Relaxed structures: Gd2ZnO4

One point defect at a time was put into Gd2ZnO4: O vacancy (site 3 of 4); Zn vacancy; Gd vacancy (site 2 of 2). The perfect cell has 28 atoms. Its lattice was held, and the atoms relaxed.

A neutral O vacancy (site 3 of 4) in Gd2ZnO4 (C2/m), 28-atom cell, spin-polarized, relaxed in PBEsol:
27
Lattice="-6.7037 -1.7919 -0.001 0 -7.1674 0 1.7494 1.7919 8.4138" pbc="T T T"
O -4.225 -7.248 0.567
O -4.245 -3.492 0.551
Gd -2.98 -5.391 1.569
Zn -5.689 -3.602 1.701
Gd -2.981 -1.773 1.653
Zn -5.637 -7.177 1.8
O -0.739 -5.419 2.288
O -0.737 -1.748 2.308
O -2.797 -3.586 2.895
O -2.768 -7.163 2.986
O -5.089 -5.381 2.957
O -5.052 -1.76 3.105
Gd -0.711 -3.594 3.741
Gd -0.669 0.01 3.857
Gd -4.311 -3.566 4.607
Gd -4.267 -7.192 4.684
O 0.088 -5.249 5.219
O 0.08 -1.921 5.212
O -2.238 -3.583 5.47
O -2.133 -0.003 5.597
O -4.207 -5.365 6.06
O -4.267 -1.806 6.101
Zn 0.678 -3.567 6.517
Gd -1.95 -5.316 6.781
Gd -1.968 -1.852 6.782
Zn 0.764 -0.016 7.157
O -0.674 -3.583 7.791

A neutral O vacancy (site 3 of 4) in Gd2ZnO4 (C2/m), 28-atom cell, spin-polarized, relaxed in r2SCAN:
27
Lattice="-6.7554 -1.8027 -0.0017 0 -7.2108 0 1.7638 1.8027 8.4661" pbc="T T T"
O -4.263 -7.294 0.573
O -4.288 -3.513 0.556
Gd -2.997 -5.424 1.576
Zn -5.738 -3.637 1.703
Gd -2.997 -1.784 1.662
Zn -5.685 -7.22 1.798
O -0.734 -5.451 2.299
O -0.729 -1.759 2.33
O -2.817 -3.607 2.909
O -2.785 -7.206 3.003
O -5.135 -5.413 2.958
O -5.096 -1.765 3.124
Gd -0.717 -3.616 3.764
Gd -0.67 0.01 3.881
Gd -4.346 -3.586 4.634
Gd -4.301 -7.236 4.711
O 0.087 -1.943 5.25
O 0.093 -5.27 5.254
O -2.262 -3.602 5.506
O -2.148 -0.004 5.636
O -4.251 -5.398 6.094
O -4.312 -1.815 6.144
Zn 0.684 -3.591 6.56
Gd -1.973 -5.347 6.824
Gd -1.984 -1.863 6.827
Zn 0.796 -0.015 7.22
O -0.676 -3.605 7.833

A neutral Zn vacancy in Gd2ZnO4 (C2/m), 28-atom cell, spin-polarized, relaxed in PBEsol:
27
Lattice="-6.7037 -1.7919 -0.001 0 -7.1674 0 1.7494 1.7919 8.4138" pbc="T T T"
O -4.294 -7.133 0.634
O -4.302 -3.613 0.613
Gd -3.019 -5.381 1.597
Gd -3.08 -1.786 1.604
Zn -5.731 -3.685 1.761
Zn -5.685 -7.13 1.851
O -0.78 -5.403 2.322
O -0.789 -1.767 2.304
O -2.793 -7.16 2.986
O -5.134 -5.384 2.985
O -2.841 -3.589 2.962
O -5.1 -1.747 3.107
Gd -0.736 -3.586 3.768
Gd -0.656 -0.003 3.826
Gd -4.253 -7.204 4.713
Gd -4.282 -3.555 4.714
O 0.116 -5.206 5.216
O 0.102 -1.945 5.193
O -2.159 -3.618 5.543
O -2.099 0.043 5.509
O -3.983 -1.8 5.962
O -4.17 -5.383 6.099
Zn 0.708 -3.588 6.513
Gd -1.849 -1.762 6.844
Gd -1.829 -5.397 6.875
O -0.614 -3.581 7.821
O -0.839 0.019 7.858

A neutral Zn vacancy in Gd2ZnO4 (C2/m), 28-atom cell, spin-polarized, relaxed in r2SCAN (doubtful):
27
Lattice="-6.7554 -1.8027 -0.0017 0 -7.2108 0 1.7638 1.8027 8.4661" pbc="T T T"
O -4.343 -7.22 0.614
O -4.323 -3.563 0.585
Gd -3.015 -5.418 1.596
Zn -5.794 -3.693 1.681
Gd -3.088 -1.779 1.699
Zn -5.744 -7.141 1.819
O -0.768 -5.436 2.332
O -0.773 -1.756 2.306
O -2.81 -7.179 3.026
O -5.184 -5.396 2.964
O -2.844 -3.629 2.955
O -5.118 -1.763 3.195
Gd -0.747 -3.594 3.784
Gd -0.664 0.024 3.891
Gd -4.386 -3.65 4.638
Gd -4.261 -7.293 4.735
O 0.09 -1.951 5.233
O 0.084 -5.227 5.262
O -2.267 -3.534 5.576
O -2.137 0.025 5.611
O -4.224 -5.441 6.098
O -4.005 -1.947 6.068
Zn 0.72 -3.688 6.566
Gd -1.942 -5.374 6.895
Gd -1.762 -1.776 6.895
O -0.606 -3.615 7.87
O -0.709 0.062 7.966

A neutral Gd vacancy (site 2 of 2) in Gd2ZnO4 (C2/m), 28-atom cell, spin-polarized, relaxed in PBEsol:
27
Lattice="-6.7037 -1.7919 -0.001 0 -7.1674 0 1.7494 1.7919 8.4138" pbc="T T T"
O -4.391 -7.406 0.547
O -4.437 -3.315 0.522
Gd -3.001 -1.818 1.537
Zn -5.417 -6.684 1.829
Zn -5.59 -3.585 1.908
O -0.735 -1.785 2.312
O -0.432 -5.3 2.452
O -2.843 -7.243 2.923
O -2.82 -3.479 3.003
O -5.177 -5.28 3.179
O -5.102 -1.931 3.251
Gd -0.737 0.05 3.657
Gd -0.779 -3.549 3.764
Gd -4.251 -7.233 4.612
Gd -4.272 -3.625 4.652
O 0.145 -5.417 5.371
O 0.132 -1.823 5.359
O -2.156 -0.031 5.437
O -2.175 -3.632 5.518
O -4.209 -5.447 6.094
O -4.18 -1.822 6.083
Zn 0.702 -3.67 6.549
Zn 0.707 -0.038 6.516
Gd -1.956 -5.444 6.862
Gd -1.954 -1.802 6.882
O -0.775 -3.628 7.624
O -0.646 -0.031 7.769
